Relaxed crystal structures

ReRh (Pmma), relaxed in r2SCAN:
{"group": "Pmma", "cell": {"a": 4.345, "b": 2.692, "c": 4.796}, "sites": [["Re", "2e", 0.25, 0, 0.1615], ["Rh", "2f", 0.25, 0.5, 0.6629]]}

ReIr (Pmma), relaxed in r2SCAN:
{"group": "Pmma", "cell": {"a": 4.366, "b": 2.722, "c": 4.811}, "sites": [["Re", "2e", 0.25, 0, 0.1633], ["Ir", "2f", 0.25, 0.5, 0.6669]]}

RuIr (Pmma), relaxed in r2SCAN:
{"group": "Pmma", "cell": {"a": 4.317, "b": 2.718, "c": 4.718}, "sites": [["Ru", "2e", 0.25, 0, 0.1654], ["Ir", "2f", 0.25, 0.5, 0.6676]]}

OsIr (Pmma), relaxed in r2SCAN:
{"group": "Pmma", "cell": {"a": 4.346, "b": 2.733, "c": 4.749}, "sites": [["Os", "2e", 0.25, 0, 0.1645], ["Ir", "2f", 0.25, 0.5, 0.6651]]}

PdAu (Pmma), relaxed in r2SCAN:
{"group": "Pmma", "cell": {"a": 4.71, "b": 2.846, "c": 4.844}, "sites": [["Pd", "2e", 0.25, 0, 0.1764], ["Au", "2f", 0.25, 0.5, 0.6795]]}

CuAu (P4/mmm), no spin, relaxed in r2SCAN:
{"group": "P4/mmm", "cell": {"a": 2.869, "c": 3.53}, "sites": [["Cu", "1a", 0, 0, 0], ["Au", "1d", 0.5, 0.5, 0.5]]}

CrIr (Pmma), no spin, relaxed in r2SCAN:
{"group": "Pmma", "cell": {"a": 4.182, "b": 2.671, "c": 4.588}, "sites": [["Cr", "2e", 0.25, 0, 0.1618], ["Ir", "2f", 0.25, 0.5, 0.6834]]}

ReOs (Pmma), relaxed in r2SCAN:
{"group": "Pmma", "cell": {"a": 4.36, "b": 2.756, "c": 4.768}, "sites": [["Re", "2e", 0.25, 0, 0.1667], ["Os", "2f", 0.25, 0.5, 0.67]]}

Os (P63/mmc), no spin, relaxed in r2SCAN:
{"group": "P6_3/mmc", "cell": {"a": 2.738, "c": 4.316}, "sites": [["Os", "2c", "1/3", "2/3", 0.25]]}

ReOsIr2 (Pmma), no spin, relaxed in r2SCAN:
{"group": "Pmma", "cell": {"a": 4.353, "b": 5.451, "c": 4.784}, "sites": [["Re", "2e", 0.25, 0, 0.1639], ["Os", "2f", 0.25, 0.5, 0.1615], ["Ir", "4k", 0.25, 0.2512, 0.6656]]}
